Relaxed crystal structures

Mg2InGa (P4/mmm), relaxed in r2SCAN:
{"group": "P4/mmm", "cell": {"a": 3.141, "c": 8.358}, "sites": [["Ga", "1a", 0, 0, 0], ["Mg", "2h", 0.5, 0.5, 0.2267], ["In", "1b", 0, 0, 0.5]]}

Mg2InGa (P4/mmm), relaxed in r2SCAN:
{"group": "P4/mmm", "cell": {"a": 4.418, "c": 4.223}, "sites": [["Ga", "1a", 0, 0, 0], ["In", "1c", 0.5, 0.5, 0], ["Mg", "2e", 0, 0.5, 0.5]]}

Li2InAl (F-43m), relaxed in PBE:
{"group": "F-43m", "cell": {"a": 6.605}, "sites": [["In", "4a", 0, 0, 0], ["Al", "4c", 0.25, 0.25, 0.25], ["Li", "4b", 0.5, 0.5, 0.5], ["Li", "4d", 0.75, 0.75, 0.75]]}

Mg2InGa (Pmmm), relaxed in r2SCAN:
{"group": "Pmmm", "cell": {"a": 3.111, "b": 6.334, "c": 8.381}, "sites": [["Mg", "2q", 0, 0, 0.2579], ["Mg", "2r", 0, 0.5, 0.2876], ["In", "2o", 0.5, 0.259, 0], ["Ga", "2p", 0.5, 0.2234, 0.5]]}

Mg2InGa (Pmma), no spin, relaxed in r2SCAN:
{"group": "Pmma", "cell": {"a": 4.425, "b": 4.226, "c": 8.792}, "sites": [["Ga", "2e", 0.25, 0, 0.8819], ["In", "2e", 0.25, 0, 0.3692], ["Mg", "2f", 0.25, 0.5, 0.1156], ["Mg", "2f", 0.25, 0.5, 0.636]]}

LiMg2In (P4/mmm), relaxed in r2SCAN:
{"group": "P4/mmm", "cell": {"a": 4.51, "c": 4.141}, "sites": [["In", "1a", 0, 0, 0], ["Li", "1c", 0.5, 0.5, 0], ["Mg", "2e", 0, 0.5, 0.5]]}

LiMg2In (F-43m), no spin, relaxed in r2SCAN:
{"group": "F-43m", "cell": {"a": 6.916}, "sites": [["In", "4a", 0, 0, 0], ["Li", "4c", 0.25, 0.25, 0.25], ["Mg", "4b", 0.5, 0.5, 0.5], ["Mg", "4d", 0.75, 0.75, 0.75]]}

LiMg2In (Pmmn), relaxed in PBE:
{"group": "Pmmn", "origin": 2, "cell": {"a": 5.016, "b": 6.337, "c": 5.347}, "sites": [["Li", "2a", 0.25, 0.25, 0.1545], ["Mg", "4e", 0.25, 0.5012, 0.6819], ["In", "2b", 0.25, 0.75, 0.1854]]}

LiMg2In (Fm-3m), relaxed in PBE:
{"group": "Fm-3m", "cell": {"a": 6.967}, "sites": [["Li", "4a", 0, 0, 0], ["Mg", "8c", 0.25, 0.25, 0.25], ["In", "4b", 0.5, 0.5, 0.5]]}
